Relaxed crystal structures

CaAs2 (P21/m), relaxed in r2SCAN+rVV10:
{"group": "P2_1/m", "cell": {"a": 4.409, "b": 3.752, "c": 8.814, "beta": 110.75}, "sites": [["Ca", "2e", 0.8916, 0.25, 0.2786], ["As", "2e", 0.1964, 0.25, 0.0202], ["As", "2e", 0.5308, 0.25, 0.6008]]}

KHf2As3 (P-3m1), relaxed in r2SCAN+rVV10:
{"group": "P-3m1", "cell": {"a": 3.868, "c": 10.892}, "sites": [["K", "1a", 0, 0, 0], ["As", "2d", "1/3", "2/3", 0.2169], ["Hf", "2d", "1/3", "2/3", 0.652], ["As", "1b", 0, 0, 0.5]]}

Li2NiZnAs2 (P-4m2), relaxed in r2SCAN+rVV10:
{"group": "P-4m2", "cell": {"a": 4.048, "c": 5.709}, "sites": [["Zn", "1a", 0, 0, 0], ["Ni", "1c", 0.5, 0.5, 0.5], ["Li", "1b", 0.5, 0.5, 0], ["Li", "1d", 0, 0, 0.5], ["As", "2g", 0, 0.5, 0.2677]]}

Mg3CrGa12As16 (I-43m), relaxed in r2SCAN+rVV10:
{"group": "I-43m", "cell": {"a": 11.403}, "sites": [["Cr", "2a", 0, 0, 0], ["Mg", "6b", 0, 0.5, 0.5], ["Ga", "24g", 0.2491, 0.2491, -0.0035], ["As", "8c", 0.1214, 0.1214, 0.1214], ["As", "24g", 0.1303, 0.1303, 0.6262]]}

LiMgMnIn14As16 (Fmm2), relaxed in r2SCAN+rVV10:
{"group": "Fmm2", "cell": {"a": 17.179, "b": 17.145, "c": 12.127}, "sites": [["Mn", "4a", 0, 0, -0.002], ["Mg", "4a", 0, 0, 0.5046], ["Li", "4a", 0, 0, 0.2501], ["In", "8b", 0.25, 0.25, 0], ["In", "8d", 0.2508, 0, 0.003], ["In", "8c", 0, 0.2484, -0.0037], ["In", "16e", 0.1259, 0.1273, 0.2486], ["In", "16e", 0.1239, 0.1226, 0.7513], ["As", "8d", 0.1198, 0, 0.1194], ["As", "8d", 0.1238, 0, 0.624], ["As", "8c", 0, 0.1191, 0.8798], ["As", "8c", 0, 0.1231, 0.3753], ["As", "16e", 0.1245, 0.252, 0.1239], ["As", "16e", 0.2506, 0.1247, 0.3754]]}

LiMgMnIn12Al2As16 (Fmm2), relaxed in r2SCAN+rVV10:
{"group": "Fmm2", "cell": {"a": 17, "b": 16.963, "c": 12.056}, "sites": [["Mn", "4a", 0, 0, -0.0018], ["Mg", "4a", 0, 0, 0.5048], ["Li", "4a", 0, 0, 0.2503], ["Al", "8b", 0.25, 0.25, 0], ["In", "8d", 0.2508, 0, 0.0023], ["In", "8c", 0, 0.2479, -0.003], ["In", "16e", 0.128, 0.1291, 0.2487], ["In", "16e", 0.1262, 0.125, 0.7512], ["As", "8d", 0.1205, 0, 0.1215], ["As", "8d", 0.1245, 0, 0.6265], ["As", "8c", 0, 0.1192, 0.8772], ["As", "8c", 0, 0.1242, 0.3733], ["As", "16e", 0.1305, 0.2518, 0.1166], ["As", "16e", 0.2506, 0.1307, 0.3827]]}

LiMgMnIn12Ga2As16 (Fmm2), relaxed in r2SCAN+rVV10:
{"group": "Fmm2", "cell": {"a": 17.004, "b": 16.965, "c": 12.052}, "sites": [["Mn", "4a", 0, 0, -0.0021], ["Mg", "4a", 0, 0, 0.5049], ["Li", "4a", 0, 0, 0.2501], ["Ga", "8b", 0.25, 0.25, -0.0001], ["In", "8d", 0.2507, 0, 0.0028], ["In", "8c", 0, 0.2479, -0.0035], ["In", "16e", 0.1281, 0.1291, 0.2487], ["In", "16e", 0.1262, 0.1252, 0.7512], ["As", "8d", 0.1205, 0, 0.1216], ["As", "8d", 0.1245, 0, 0.6267], ["As", "8c", 0, 0.1193, 0.8769], ["As", "8c", 0, 0.1242, 0.3732], ["As", "16e", 0.1304, 0.2517, 0.1166], ["As", "16e", 0.2506, 0.1306, 0.3827]]}

NaMnZnIn14As16 (C2), relaxed in r2SCAN:
{"group": "I2", "cell": {"a": 12.204, "b": 12.16, "c": 12.184, "beta": 90.15}, "sites": [["Na", "2a", 0, 0.2533, 0], ["Zn", "2a", 0, 0.503, 0], ["In", "2a", 0, 0.9939, 0], ["Mn", "2b", 0.5, -0.0008, 0], ["In", "2b", 0.5, 0.4995, 0], ["In", "4c", 0.2571, -0.0019, 0.2531], ["In", "4c", 0.2499, 0.0034, 0.7542], ["In", "4c", 0.2564, 0.252, -0.004], ["In", "4c", -0.0014, 0.2556, 0.2571], ["In", "4c", 0.2479, 0.7479, 0.0045], ["In", "4c", 0.001, 0.7443, 0.2488], ["As", "4c", 0.1286, 0.1242, 0.1289], ["As", "4c", 0.126, 0.8722, 0.8741], ["As", "4c", 0.1177, 0.618, 0.1184], ["As", "4c", 0.1237, 0.3857, 0.876], ["As", "4c", 0.6181, 0.1196, 0.1192], ["As", "4c", 0.6219, 0.8808, 0.8831], ["As", "4c", 0.6262, 0.6257, 0.1238], ["As", "4c", 0.6236, 0.3748, 0.8726]]}

LiMgMnIn14As16 (C2), relaxed in r2SCAN:
{"group": "I2", "cell": {"a": 12.19, "b": 12.173, "c": 12.196, "beta": 90.06}, "sites": [["Li", "2a", 0, 0.2525, 0], ["Mn", "2a", 0, 0.5025, 0], ["In", "2a", 0, 0.9953, 0], ["Mg", "2b", 0.5, -0.0002, 0], ["In", "2b", 0.5, 0.5, 0], ["In", "4c", 0.2538, -0.0018, 0.252], ["In", "4c", 0.2511, 0.0033, 0.7508], ["In", "4c", 0.2547, 0.2516, -0.0046], ["In", "4c", 0.0013, 0.253, 0.2549], ["In", "4c", 0.2483, 0.7489, 0.0047], ["In", "4c", -0.0012, 0.7471, 0.2487], ["As", "4c", 0.1258, 0.1261, 0.1245], ["As", "4c", 0.1268, 0.874, 0.8744], ["As", "4c", 0.119, 0.6196, 0.1203], ["As", "4c", 0.1196, 0.3814, 0.879], ["As", "4c", 0.6218, 0.1228, 0.124], ["As", "4c", 0.6248, 0.8778, 0.8781], ["As", "4c", 0.6259, 0.6258, 0.1233], ["As", "4c", 0.6238, 0.3749, 0.8739]]}

LiMgMnIn13GaAs16 (C2), relaxed in r2SCAN+rVV10:
{"group": "I2", "cell": {"a": 12.053, "b": 12.089, "c": 12.09, "beta": 89.88}, "sites": [["Li", "2a", 0, 0.2501, 0], ["Mg", "2a", 0, 0.5048, 0], ["Mn", "2a", 0, 0.9979, 0], ["Ga", "2b", 0.5, -0.0002, 0], ["In", "2b", 0.5, 0.5001, 0], ["In", "4c", 0.2529, 0.0029, 0.2486], ["In", "4c", 0.2501, 0.9962, 0.754], ["In", "4c", 0.2549, 0.2457, 0.9993], ["In", "4c", 0.9983, 0.2514, 0.2553], ["In", "4c", 0.2485, 0.7539, 0.0012], ["In", "4c", 0.0013, 0.7484, 0.2494], ["As", "4c", 0.1185, 0.1204, 0.1217], ["As", "4c", 0.1177, 0.8783, 0.8793], ["As", "4c", 0.1252, 0.6253, 0.1232], ["As", "4c", 0.1249, 0.3743, 0.8776], ["As", "4c", 0.617, 0.1166, 0.1202], ["As", "4c", 0.6191, 0.8824, 0.8823], ["As", "4c", 0.6288, 0.6237, 0.1245], ["As", "4c", 0.626, 0.3757, 0.8732]]}

LiMgMnIn13GaAs16 (P1), relaxed in r2SCAN+rVV10:
{"group": "P1", "cell": {"a": 10.441, "b": 10.476, "c": 10.464, "alpha": 109.56, "beta": 109.31, "gamma": 109.52}, "sites": [["Li", "1a", 0.2495, -0.0002, 0.2501], ["Mg", "1a", 0.5015, 0.0023, 0.5058], ["Mn", "1a", 0.0006, 0.0036, 0.0028], ["Ga", "1a", 0.2467, 0.2498, 0.5005], ["In", "1a", 0.0022, 0.4976, 0.5], ["In", "1a", 0.4969, 0.4971, -0.0052], ["In", "1a", 0.2532, 0.5008, 0.2557], ["In", "1a", 0.7476, 0.4968, 0.7504], ["In", "1a", 0.7519, 0.0028, 0.2471], ["In", "1a", 0.244, 0.0017, 0.7477], ["In", "1a", 0.2496, 0.7479, 0.9956], ["In", "1a", 0.4991, 0.2526, 0.2506], ["In", "1a", 0.9967, 0.753, 0.2523], ["In", "1a", 0.752, 0.2477, 0.9976], ["In", "1a", 0.7495, 0.7518, 0.5036], ["In", "1a", 0.9993, 0.2471, 0.7497], ["In", "1a", 0.5024, 0.7468, 0.7474], ["As", "1a", 0.2384, 0.242, 0.2548], ["As", "1a", -0.0025, 0.7601, -0.0013], ["As", "1a", 0.7585, -0.0022, -0.0028], ["As", "1a", -0.0023, -0.0002, 0.7622], ["As", "1a", 0.7492, 0.248, 0.7474], ["As", "1a", 0.4998, 0.7543, 0.5006], ["As", "1a", 0.2514, 0.0142, 0.501], ["As", "1a", 0.4998, 0.0009, 0.2539], ["As", "1a", 0.2515, 0.7524, 0.7474], ["As", "1a", 0.0102, 0.2492, 0.5006], ["As", "1a", 0.7524, 0.5011, 0.502], ["As", "1a", 0, 0.5017, 0.2502], ["As", "1a", 0.7443, 0.7495, 0.2484], ["As", "1a", 0.4994, 0.2491, 0.999], ["As", "1a", 0.2488, 0.4981, 0.0014], ["As", "1a", 0.4865, 0.4865, 0.7365]]}

LiMgMnIn12Ga2As16 (C2), relaxed in r2SCAN+rVV10:
{"group": "I2", "cell": {"a": 11.996, "b": 12.012, "c": 12.066, "beta": 89.85}, "sites": [["Li", "2a", 0, 0.2517, 0], ["Mg", "2a", 0, 0.5058, 0], ["Ga", "2a", 0, 0.9966, 0], ["Mn", "2b", 0.5, 0, 0], ["Ga", "2b", 0.5, 0.4997, 0], ["In", "4c", 0.2505, -0.001, 0.2519], ["In", "4c", 0.2477, 0.9999, 0.7508], ["In", "4c", 0.2575, 0.2473, 0.995], ["In", "4c", 0.999, 0.2467, 0.2557], ["In", "4c", 0.2516, 0.7521, 0.0046], ["In", "4c", 0.0011, 0.7524, 0.2499], ["As", "4c", 0.121, 0.1183, 0.1185], ["As", "4c", 0.1204, 0.8793, 0.8818], ["As", "4c", 0.1249, 0.6256, 0.1259], ["As", "4c", 0.1239, 0.374, 0.8748], ["As", "4c", 0.6167, 0.1171, 0.1246], ["As", "4c", 0.6188, 0.8815, 0.8781], ["As", "4c", 0.6212, 0.6181, 0.1159], ["As", "4c", 0.6187, 0.3805, 0.8819]]}
